Relaxed structures: amorphous Co70Fe15Zr15

A learned potential made each cell by melting and quenching, and DFT then relaxed it at 0 K.

A cell of the glass, with its volume free (Co70Fe15Zr15), relaxed in r2SCAN:
100
Lattice="10.826 0 0 0 10.826 0 0 0 10.826" pbc="T T T"
Co 10.151 2.626 0.016
Zr 2.003 3.005 0.025
Zr 8.675 4.813 0.082
Co 7.963 10.027 0.105
Co 5.569 10.655 0.088
Fe 8.32 7.711 0.344
Fe 10.51 9.314 0.411
Co 6.172 4.118 0.771
Fe 0.422 5.091 0.893
Co 1.329 7.403 0.948
Co 9.358 0.841 1.097
Fe 2.062 9.589 1.297
Co 2.666 5.562 1.356
Co 4.021 3.719 1.689
Co 10 7.006 1.7
Co 4.909 5.972 1.798
Co 4.305 10.024 1.936
Fe 5.571 1.959 1.991
Co 7.21 0.391 2.083
Fe 3.234 1.31 2.107
Zr 6.263 8.474 2.15
Co 7.931 3.033 2.249
Fe 7.31 5.825 2.186
Fe 9.01 9.531 2.227
Fe 10.427 3.099 2.338
Zr 0.6 0.565 2.568
Co 1.969 3.447 2.785
Co 3.312 7.615 2.831
Co 9.454 5.068 2.906
Co 0.725 8.611 3.116
Co 5.793 4.184 3.202
Co 9.011 1.101 3.468
Zr 1.088 6.025 3.611
Co 5.249 0.183 3.724
Co 3.657 5.094 3.737
Co 2.68 10.048 3.671
Co 4.158 2.673 3.973
Co 5.637 6.547 4.043
Zr 8.684 7.427 4.101
Co 7.506 10.122 4.086
Co 9.995 9.907 4.245
Co 2.18 1.558 4.397
Co 7.575 4.795 4.386
Co 4.534 8.818 4.398
Co 9.257 3.152 4.606
Zr 6.856 2.008 4.706
Co 0.704 3.544 4.743
Co 10.539 1.304 5.287
Co 0.022 7.904 5.345
Co 6.594 8.447 5.268
Co 2.374 8.238 5.371
Co 9.657 5.396 5.528
Co 1.135 10.261 5.458
Co 3.758 6.394 5.641
Co 2.852 3.845 5.683
Co 5.291 3.885 5.894
Zr 4.059 0.687 6.034
Co 6.397 10.588 6.314
Co 7.919 3.779 6.547
Zr 6.656 6.204 6.465
Zr 9.005 9.898 6.51
Fe 1.603 1.851 6.682
Co 4.59 8.431 6.679
Zr 1.185 5.838 6.843
Fe 10.454 3.455 6.878
Co 8.896 1.579 7.043
Co 9.263 7.331 7.069
Co 2.537 9.863 7.331
Co 6.541 1.99 7.414
Co 0.555 8.537 7.463
Co 3.874 5.251 7.656
Co 6.824 8.604 7.65
Co 4.159 2.854 7.859
Co 0.376 10.817 7.908
Co 9.07 5.208 7.972
Co 2.795 7.597 8.109
Co 2.073 3.695 8.226
Co 5.119 6.966 8.646
Co 7.187 10.735 8.591
Co 2.61 1.035 8.689
Co 0.277 2.12 8.716
Co 4.474 9.593 8.695
Co 5.079 0.948 8.835
Co 8.841 3.014 8.783
Zr 6.273 4.299 8.776
Co 7.731 6.805 8.961
Co 8.916 8.951 9.042
Co 0.078 4.428 9.267
Co 9.394 0.499 9.375
Zr 10.62 7.065 9.548
Fe 1.739 9.331 9.526
Fe 2.176 5.765 9.637
Fe 6.355 8.659 9.921
Co 4.194 4.905 10.317
Fe 0.765 0.531 10.499
Co 4.595 2.404 10.547
Zr 7.312 1.893 10.571
Co 3.255 0.22 10.721
Co 6.256 6.38 10.776
Zr 3.824 7.888 10.816

A cell of the glass, with its volume free (Co70Fe15Zr15), relaxed in r2SCAN:
100
Lattice="10.8338 0 0 0 10.8338 0 0 0 10.8338" pbc="T T T"
Co 6.873 1.551 0.015
Fe 4.675 0.095 0.055
Co 0.919 7.842 0.055
Co 2.972 9.345 0.265
Co 5.416 8.401 0.4
Co 0.285 2.234 0.645
Co 4.474 2.539 0.573
Co 1.754 5.541 0.603
Co 7.033 10.051 0.624
Co 2.195 3.363 1.022
Co 9.336 7.239 1.048
Co 4.173 4.912 1.216
Co 5.854 6.416 1.696
Co 9.844 9.441 1.695
Zr 8.753 2.868 1.813
Co 8.047 5.552 1.865
Zr 2.64 0.717 2.102
Co 8.222 0.376 2.243
Fe 0.496 7.059 2.157
Zr 3.314 7.386 2.186
Co 1.35 9.315 2.19
Co 4.814 9.651 2.227
Co 10.694 0.705 2.29
Zr 5.713 1.309 2.478
Co 10.632 4.794 2.486
Zr 7.468 8.473 2.566
Co 3.707 3.243 2.835
Fe 6.255 4.103 2.804
Co 2.126 5.061 2.915
Co 1.205 2.761 3.262
Co 4.604 5.426 3.848
Fe 9.344 6.554 3.76
Co 6.91 6.282 3.986
Co 10.692 8.8 3.966
Co 8.411 4.267 4.093
Co 5.185 8.139 4.097
Fe 9.947 2.068 4.204
Co 2.58 9.068 4.189
Co 6.787 10.437 4.204
Co 7.454 2.037 4.299
Co 1.2 6.731 4.336
Co 9.221 10.677 4.256
Co 0.973 0.136 4.439
Fe 4.388 10.42 4.431
Co 3.188 1.621 4.532
Fe 5.042 3.026 4.802
Co 2.675 4.101 4.946
Co 8.4 8.567 5.056
Co 3.314 6.936 5.19
Zr 10.797 4.54 5.268
Fe 6.578 4.488 5.636
Co 1.271 2.22 5.763
Co 5.515 6.742 5.925
Co 10.355 7.289 5.879
Co 6.36 9.002 6.037
Co 1.49 8.749 6.16
Co 10.191 9.643 6.204
Fe 2.62 0.11 6.312
Co 8.362 2.943 6.256
Co 8.055 10.819 6.343
Zr 5.645 0.881 6.389
Fe 10.115 1.2 6.525
Co 4.225 4.828 6.46
Zr 8.149 6.363 6.578
Fe 4 8.85 6.654
Fe 3.582 2.532 6.846
Fe 1.619 6.47 6.798
Co 1.804 4.195 7.323
Co 5.926 3.208 7.546
Co 8.193 8.751 7.605
Co 10.342 3.226 7.679
Co 0.891 10.499 7.827
Co 10.371 5.463 7.855
Co 3.74 6.626 7.914
Co 6.008 7.738 7.989
Co 1.724 1.868 8.075
Fe 5.981 5.437 8.084
Co 8.18 4.29 8.216
Fe 7.885 1.762 8.316
Co 9.404 10.581 8.45
Zr 10.522 7.975 8.49
Co 3.518 0.021 8.584
Co 2.201 8.604 8.572
Zr 6.624 10.222 8.968
Co 5.096 1.773 9.147
Co 1.541 6.026 9.118
Co 10.597 1.546 9.223
Co 4.41 8.748 9.207
Zr 3.56 4.17 9.347
Co 0.998 3.632 9.583
Co 8.967 2.981 10.022
Zr 7.55 7.146 9.978
Co 5.167 6.26 10.096
Co 2.572 1.549 10.225
Co 9.049 9.153 10.349
Co 3.131 7.101 10.359
Zr 0.71 10.41 10.542
Zr 6.548 4.103 10.603
Zr 10.105 5.212 10.614
Co 9.011 0.645 10.771

A cell of the glass, with its volume free (Co70Fe15Zr15), relaxed in r2SCAN:
100
Lattice="10.8371 0 0 0 10.8371 0 0 0 10.8371" pbc="T T T"
Co 0.176 9.66 0.036
Fe 7.317 1.565 0.134
Zr 1.523 5.581 0.092
Co 9.64 0.917 0.342
Zr 6.697 4.788 0.347
Co 9.496 4.97 0.276
Fe 1.167 1.194 0.644
Fe 5.093 2.623 0.61
Co 2.795 3.222 1.031
Co 6.725 9.531 1.111
Co 0.488 3.341 1.181
Co 4.152 5.243 1.178
Fe 8.984 2.947 1.446
Co 3.033 7.43 1.478
Co 3.397 1.045 1.554
Zr 8.323 7.226 1.613
Co 0.218 7.748 1.618
Co 5.408 7.419 1.721
Co 4.215 9.663 1.658
Fe 5.645 0.786 2.046
Co 9.564 9.69 1.969
Co 10.662 5.603 2.221
Zr 1.634 9.89 2.339
Fe 6.84 2.858 2.409
Fe 7.998 0.519 2.473
Co 10.355 1.196 2.618
Co 1.998 4.646 2.718
Co 8.409 4.765 2.841
Fe 6.152 5.495 2.969
Co 1.717 2.103 3.174
Zr 4.319 3.291 3.289
Co 10.532 3.546 3.292
Co 5.92 9.589 3.316
Co 3.761 6.052 3.406
Fe 1.518 7.263 3.536
Co 3.666 8.452 3.643
Co 7.982 8.686 3.693
Co 10.519 8.991 4.008
Co 9.751 6.773 4.115
Zr 3.966 0.254 4.163
Co 8.776 2.286 4.184
Co 6.459 1.287 4.334
Fe 5.597 7.475 4.401
Co 0.606 0.407 4.476
Co 0.801 5.313 4.528
Co 6.992 3.711 4.624
Co 8.998 10.752 4.667
Co 7.564 6.262 4.813
Co 9.281 4.53 5.122
Co 1.934 9.199 5.089
Co 5.206 5.168 5.199
Co 0.392 2.945 5.313
Co 2.7 3.859 5.609
Zr 6.706 9.772 5.822
Co 8.989 8.448 5.858
Fe 5.073 2.828 5.958
Zr 3.092 6.602 6.011
Fe 0.393 7.508 6.049
Co 4.115 9.135 6.052
Zr 2.212 1.09 6.3
Co 0.036 9.941 6.341
Co 9.995 1.305 6.391
Co 7.549 1.672 6.415
Co 5.021 0.672 6.669
Co 0.462 5.046 6.687
Co 5.903 6.96 6.746
Co 7.032 4.411 6.799
Co 9.309 3.375 7.151
Zr 8.926 6.239 7.253
Co 4.63 4.735 7.443
Co 8.778 10.373 7.387
Co 0.791 2.903 7.621
Co 3.377 2.615 7.929
Zr 2.236 9.04 7.919
Fe 2.328 4.749 8.116
Co 7.499 8.34 8.097
Co 5.205 8.888 8.094
Co 10.227 8.566 8.175
Co 1.071 6.766 8.338
Co 3.924 0.071 8.541
Co 6.661 10.764 8.486
Co 8.551 1.525 8.739
Zr 5.96 2.571 8.654
Co 6.44 5.71 8.686
Zr 0.334 0.535 8.854
Co 10.6 4.892 8.967
Co 8.227 4.113 9.096
Zr 4.029 6.653 9.323
Fe 1.563 3.055 9.782
Co 8.382 6.619 9.763
Co 10.045 2.859 9.929
Co 3.949 4.128 9.891
Co 3.417 1.709 10.056
Zr 8.528 9.702 10.13
Co 10.453 7.372 10.196
Fe 6.424 7.813 10.257
Co 1.904 8.159 10.437
Co 4.334 8.883 10.378
Co 5.327 0.195 10.552
Co 2.583 10.411 10.558

A cell of the glass, with its volume free (Co70Fe15Zr15), relaxed in r2SCAN:
100
Lattice="10.8339 0 0 0 10.8339 0 0 0 10.8339" pbc="T T T"
Co 10.075 2.092 0.191
Co 3.448 7.347 0.197
Fe 1.221 8.134 0.152
Co 5.536 3.554 0.37
Co 7.398 1.705 0.602
Co 1.683 1.358 0.817
Co 9.699 4.496 0.754
Fe 1.646 5.64 1.048
Co 4.679 1.399 1.092
Co 8.527 6.806 1.365
Co 4.31 9.849 1.397
Co 1.99 10.032 1.389
Co 7.313 4.767 1.486
Co 3.045 3.19 1.703
Zr 5.929 7.96 1.773
Co 8.227 9.245 1.809
Co 10.579 9.381 1.918
Zr 4.475 5.308 2.042
Co 10.811 7.024 2.009
Co 9.56 0.721 2.066
Co 8.704 2.894 2.228
Co 6.357 2.885 2.535
Zr 0.541 3.057 2.461
Zr 2.629 7.892 2.675
Zr 6.359 0.203 2.815
Fe 3.28 0.574 2.953
Co 9.625 5.248 3.077
Co 0.87 0.227 3.247
Co 1.481 5.344 3.335
Co 7.264 6.13 3.38
Co 4.343 2.569 3.591
Co 9.116 7.708 3.597
Fe 9.179 10.204 4.008
Co 8.203 1.527 4.141
Co 7.073 8.713 4.074
Co 0.555 8.753 4.094
Co 4.778 9.289 4.117
Co 7.964 3.925 4.181
Co 4.904 6.932 4.222
Co 5.699 4.624 4.294
Co 3.397 4.653 4.276
Co 10.355 1.692 4.619
Co 0.213 6.583 4.764
Co 2.64 9.925 4.775
Co 10.593 4.001 4.899
Co 6.249 2.291 4.969
Co 2.629 6.996 5.022
Zr 2.178 2.034 5.209
Co 8.841 5.673 5.368
Co 4.439 0.697 5.498
Co 0.568 10.689 5.606
Co 1.73 4.685 5.784
Zr 6.911 10.602 5.944
Zr 6.829 6.961 5.977
Co 4.356 3.304 6.1
Co 6.639 4.317 6.311
Zr 9.575 8.561 6.252
Co 4.312 5.644 6.404
Co 1.37 8.587 6.463
Co 9.399 0.348 6.609
Zr 4.246 8.555 6.735
Zr 8.639 2.786 6.754
Co 0.344 2.502 7.068
Co 2.709 10.702 7.101
Co 6.039 2.006 7.299
Zr 10.531 5.552 7.31
Fe 2.204 6.592 7.264
Co 3.76 1.759 7.891
Co 8.065 5.084 7.931
Fe 0.605 10.452 8.002
Co 5.208 10.666 8.11
Zr 2.345 3.954 8.157
Fe 6.946 9.035 8.196
Co 6.346 6.814 8.487
Zr 5.492 4.243 8.643
Co 8.737 7.286 8.554
Fe 7.55 0.697 8.699
Fe 0.188 8.058 8.657
Co 9.174 9.729 8.701
Co 4.005 6.506 8.758
Co 2.503 8.498 8.799
Co 9.781 1.269 8.893
Co 1.208 1.692 9.233
Fe 10.236 3.702 9.234
Co 1.692 6.2 9.529
Fe 7.904 3.114 9.65
Fe 5.578 1.667 9.684
Fe 4.992 8.5 9.729
Zr 3.173 10.693 9.888
Fe 3.407 2.595 10.226
Co 7.926 5.558 10.167
Co 10.353 6.162 10.21
Co 7.409 8.216 10.369
Co 0.254 10.434 10.422
Co 3.492 4.91 10.493
Co 1.238 3.675 10.705
Co 5.669 6.14 10.673
Co 9.692 8.36 10.734
Fe 6.227 10.349 10.772
Co 8.718 10.635 10.829
